Relaxed structures from a DFT study of the aqueous cleavage of the Si-Si bond of Si(GeH3)(SiH3)(OH)-SiH3 (a cluster model of SiGe) by HF; 3 further explicit waters

They can include metastable forms and fragments. Learned potentials proposed many of the starting structures.

The reactants' complex (1 F, 1 Ge, 17 H, 4 O and 3 Si atoms, singlet), relaxed in B3LYP-D4 in a continuum of water:
26
pbc="F F F"
O 0.839 -0.664 -0.673
Si 0.08 0.766 -1.109
Si 1.665 2.392 -1.73
Ge -1.231 1.627 0.712
Si -1.322 0.256 -2.921
F 0.67 -1.074 3.466
O 2.393 -0.408 1.464
O -1.374 -1.839 2.468
O -0.818 -2.719 0.023
H 1.463 -0.61 0.108
H 0.965 3.629 -2.166
H 2.517 1.91 -2.851
H 2.552 2.732 -0.585
H -2.428 0.707 1.041
H -1.792 3.022 0.359
H -0.374 1.764 1.989
H -2.005 1.498 -3.371
H -0.545 -0.299 -4.061
H -2.356 -0.738 -2.528
H -0.215 -1.393 3.033
H 1.826 -0.656 2.228
H 3.148 -1.016 1.498
H -1.181 -2.199 1.551
H -1.972 -1.087 2.329
H -0.337 -3.561 0.016
H -0.17 -2.041 -0.291

The products' complex (1 F, 1 Ge, 17 H, 4 O and 3 Si atoms, singlet), relaxed in B3LYP-D4 in a continuum of water:
26
pbc="F F F"
O 0.405 0.633 -1.206
Si 1.711 -0.357 -1.177
Si 1.068 -2.436 -2.069
Ge 2.777 -0.385 0.974
Si -1.201 -0.814 2.115
F 2.822 0.269 -2.216
O -2.626 2.392 0.283
O -2.318 0.206 -1.366
O 0.083 2.702 0.369
H -0.917 -1.663 3.299
H 0.392 -2.246 -3.38
H 2.269 -3.291 -2.261
H 0.136 -3.117 -1.135
H 2.803 1.03 1.586
H 4.225 -0.9 0.849
H 2.013 -1.318 1.934
H -0.815 -1.542 0.885
H -0.423 0.443 2.216
H -2.65 -0.499 2.074
H 0.417 2.47 1.25
H -2.62 1.591 -0.298
H -3.038 2.101 1.111
H -2.623 0.372 -2.271
H 0.35 1.44 -0.6
H -1.337 0.272 -1.41
H -0.905 2.649 0.445

An intermediate (1 F, 1 Ge, 17 H, 4 O and 3 Si atoms, singlet), relaxed in B3LYP-D4 in a continuum of water:
26
pbc="F F F"
O -0.612 -1.05 0.977
Si 0.624 -0.907 -0.221
Si 1.989 -2.723 -0.813
Ge -1.07 -1.641 -2.053
Si 0.88 1.126 -1.364
F 1.697 -0.407 1.119
O 1.316 1.728 2.679
O -2.37 2.663 0.859
O -1.126 1.021 2.414
H -1.442 -1.441 0.664
H 3.229 -2.901 -0.002
H 2.408 -2.55 -2.232
H 1.231 -4.005 -0.737
H -2.193 -2.611 -1.543
H -0.495 -2.41 -3.287
H -1.907 -0.505 -2.734
H -0.394 1.901 -1.315
H 1.159 0.852 -2.802
H 1.953 2.036 -0.865
H 1.626 0.999 2.092
H 1.544 2.549 2.216
H -0.186 1.41 2.575
H -3.299 2.411 0.726
H -1.97 2.619 -0.026
H -0.964 0.168 1.868
H -1.63 1.669 1.805
